Relaxed structures from a DFT study of MeNH2 adsorbed on Si(100)-(2×1), with one Cl on each dimer atom

They can include metastable forms and reference structures, such as a clean host or a free molecule. Learned potentials proposed many of the starting structures, and made any amorphous part.

A slab (CCl8H21NSi56), relaxed in r2SCAN+rVV10 with the first 32 atoms held:
87
Lattice="10.8715 0 0 0 10.8715 0 0 0 28" pbc="T T F"
H 0.805 0.805 5.004
H 6.24 0.804 5
H 1.913 1.913 5.004
H 7.35 1.914 5
H 3.523 3.523 5.004
H 8.958 3.522 5
H 4.63 4.63 5.004
H 10.068 4.632 5
H 0.804 6.24 5
H 6.241 6.241 5.004
H 7.348 7.348 5.004
H 1.914 7.35 5
H 3.522 8.958 5
H 8.959 8.959 5.004
H 4.632 10.068 5
H 10.066 10.066 5.004
Si 0 0 5.927
Si 5.436 0 5.927
Si 2.718 2.718 5.927
Si 8.154 2.718 5.927
Si 0 5.436 5.927
Si 5.436 5.436 5.927
Si 2.718 8.154 5.927
Si 8.154 8.154 5.927
Si 4.077 1.359 7.286
Si 9.513 1.359 7.286
Si 1.359 4.077 7.286
Si 6.795 4.077 7.286
Si 4.077 6.795 7.286
Si 9.513 6.795 7.286
Si 1.359 9.513 7.286
Si 6.795 9.513 7.286
Si 8.132 0.022 8.643
Si 5.458 2.696 8.643
Si 10.85 2.74 8.643
Si 8.176 5.414 8.643
Si 2.696 5.458 8.643
Si 0.022 8.132 8.643
Si 5.414 8.176 8.643
Si 2.74 10.85 8.643
Si 1.359 1.359 9.922
Si 4.077 4.077 9.922
Si 6.795 6.795 9.922
Si 9.513 9.513 9.922
Si 6.795 1.36 10.077
Si 9.513 4.077 10.077
Si 1.359 6.794 10.078
Si 4.077 9.512 10.077
Si 0.001 0 11.244
Si 2.718 2.719 11.244
Si 5.436 5.436 11.244
Si 8.155 8.153 11.244
Si 5.436 0 11.472
Si 8.154 2.719 11.474
Si 0 5.436 11.476
Si 2.718 8.153 11.474
Si 9.58 1.295 12.724
Si 4.009 1.423 12.723
Si 1.424 4.011 12.727
Si 6.731 4.144 12.725
Si 4.143 6.729 12.724
Si 9.446 6.86 12.727
Si 6.859 9.446 12.723
Si 1.294 9.579 12.724
Si 2.217 0.5 13.942
Si 0.506 2.211 13.94
Si 4.932 3.221 13.932
Si 3.222 4.933 13.939
Si 7.647 5.942 13.94
Si 5.936 7.652 13.941
Si 10.369 8.658 13.938
Si 8.658 10.368 13.931
Cl 0.008 2.708 15.876
Cl 5.434 2.72 15.87
Cl 2.732 5.428 15.875
Cl 8.142 5.446 15.877
Cl 5.426 8.169 15.865
Cl 10.863 8.168 15.875
Cl 2.736 10.863 15.866
Cl 8.167 10.866 15.872
H 5.509 0.005 17.124
N 5.233 10.671 18.077
H 4.819 0.65 18.441
H 6.834 9.38 18.46
H 7.195 0.179 18.92
C 6.4 10.293 18.871
H 6.084 10.072 19.891

A slab (CCl8H21NSi56), relaxed in r2SCAN+rVV10 with the first 32 atoms held:
87
Lattice="10.8715 0 0 0 10.8715 0 0 0 28" pbc="T T F"
H 0.805 0.805 5.004
H 6.24 0.804 5
H 1.913 1.913 5.004
H 7.35 1.914 5
H 3.523 3.523 5.004
H 8.958 3.522 5
H 4.63 4.63 5.004
H 10.068 4.632 5
H 0.804 6.24 5
H 6.241 6.241 5.004
H 7.348 7.348 5.004
H 1.914 7.35 5
H 3.522 8.958 5
H 8.959 8.959 5.004
H 4.632 10.068 5
H 10.066 10.066 5.004
Si 0 0 5.927
Si 5.436 0 5.927
Si 2.718 2.718 5.927
Si 8.154 2.718 5.927
Si 0 5.436 5.927
Si 5.436 5.436 5.927
Si 2.718 8.154 5.927
Si 8.154 8.154 5.927
Si 4.077 1.359 7.286
Si 9.513 1.359 7.286
Si 1.359 4.077 7.286
Si 6.795 4.077 7.286
Si 4.077 6.795 7.286
Si 9.513 6.795 7.286
Si 1.359 9.513 7.286
Si 6.795 9.513 7.286
Si 8.132 0.022 8.643
Si 5.458 2.696 8.643
Si 10.85 2.74 8.643
Si 8.176 5.414 8.643
Si 2.696 5.457 8.643
Si 0.022 8.132 8.643
Si 5.415 8.175 8.643
Si 2.74 10.85 8.643
Si 1.359 1.359 9.922
Si 4.077 4.077 9.922
Si 6.795 6.795 9.922
Si 9.513 9.513 9.922
Si 6.796 1.36 10.078
Si 9.513 4.077 10.077
Si 1.359 6.795 10.077
Si 4.078 9.513 10.077
Si -0.001 0.001 11.244
Si 2.719 2.717 11.244
Si 5.437 5.435 11.244
Si 8.154 8.154 11.244
Si 5.437 0.001 11.474
Si 8.155 2.718 11.475
Si 0 5.435 11.474
Si 2.718 8.154 11.472
Si 9.58 1.294 12.727
Si 4.011 1.424 12.725
Si 1.424 4.01 12.724
Si 6.73 4.144 12.726
Si 4.145 6.731 12.723
Si 9.447 6.859 12.725
Si 6.861 9.447 12.723
Si 1.296 9.581 12.722
Si 2.219 0.501 13.942
Si 0.508 2.212 13.94
Si 4.933 3.221 13.937
Si 3.223 4.932 13.931
Si 7.648 5.943 13.94
Si 5.938 7.654 13.94
Si 10.369 8.659 13.932
Si 8.658 10.368 13.938
Cl 0.01 2.71 15.876
Cl 5.423 2.727 15.875
Cl 2.727 5.423 15.873
Cl 8.144 5.447 15.877
Cl 5.422 8.165 15.863
Cl 10.87 8.157 15.871
Cl 2.727 10.851 15.865
Cl 8.162 10.859 15.874
H 2.712 8.064 17.137
N 2.94 8.349 18.082
H 4.267 6.772 18.432
H 2.093 8.75 18.468
H 2.62 6.387 18.949
C 3.362 7.194 18.871
H 3.611 7.52 19.881

A slab (CCl8H21NSi56), relaxed in r2SCAN+rVV10 with the first 32 atoms held:
87
Lattice="10.8715 0 0 0 10.8715 0 0 0 28" pbc="T T F"
H 0.805 0.805 5.004
H 6.24 0.804 5
H 1.913 1.913 5.004
H 7.35 1.914 5
H 3.523 3.523 5.004
H 8.958 3.522 5
H 4.63 4.63 5.004
H 10.068 4.632 5
H 0.804 6.24 5
H 6.241 6.241 5.004
H 7.348 7.348 5.004
H 1.914 7.35 5
H 3.522 8.958 5
H 8.959 8.959 5.004
H 4.632 10.068 5
H 10.066 10.066 5.004
Si 0 0 5.927
Si 5.436 0 5.927
Si 2.718 2.718 5.927
Si 8.154 2.718 5.927
Si 0 5.436 5.927
Si 5.436 5.436 5.927
Si 2.718 8.154 5.927
Si 8.154 8.154 5.927
Si 4.077 1.359 7.286
Si 9.513 1.359 7.286
Si 1.359 4.077 7.286
Si 6.795 4.077 7.286
Si 4.077 6.795 7.286
Si 9.513 6.795 7.286
Si 1.359 9.513 7.286
Si 6.795 9.513 7.286
Si 8.137 0.018 8.645
Si 5.456 2.698 8.636
Si 10.85 2.743 8.644
Si 8.177 5.419 8.639
Si 2.693 5.462 8.647
Si 0.025 8.13 8.647
Si 5.411 8.176 8.646
Si 2.738 10.845 8.638
Si 1.356 1.35 9.914
Si 4.081 4.08 9.916
Si 6.801 6.798 9.921
Si 9.518 9.508 9.931
Si 6.791 1.36 10.065
Si 9.527 4.102 10.075
Si 1.36 6.801 10.094
Si 4.051 9.495 10.079
Si 2.723 2.706 11.221
Si 5.444 5.436 11.237
Si 8.164 8.144 11.256
Si 0.015 10.861 11.255
Si 8.157 2.739 11.438
Si 5.415 10.866 11.441
Si 0.007 5.453 11.507
Si 2.713 8.139 11.52
Si 9.561 1.312 12.679
Si 4.019 1.427 12.7
Si 1.453 3.998 12.705
Si 6.746 4.147 12.704
Si 4.142 6.676 12.744
Si 6.829 9.45 12.684
Si 9.461 6.887 12.783
Si 1.273 9.565 12.782
Si 2.214 0.521 13.923
Si 0.492 2.214 13.884
Si 4.923 3.254 13.87
Si 7.639 5.948 13.934
Si 5.929 7.655 13.91
Si 8.581 10.435 13.882
Si 10.281 8.747 14
Si 3.105 4.979 14.064
Cl 1.706 6.642 14.78
Cl 8.027 0.158 15.778
Cl 5.521 2.592 15.78
Cl 0.002 2.762 15.842
Cl 2.696 0.12 15.9
N 2.937 4.438 15.948
Cl 8.071 5.44 15.896
Cl 5.448 8.201 15.853
H 3.238 3.465 16.045
Cl 10.448 8.558 16.054
H 1.942 4.471 16.176
H 4.757 5.254 16.64
C 3.707 5.256 16.927
H 3.322 6.271 16.906
H 3.602 4.827 17.922
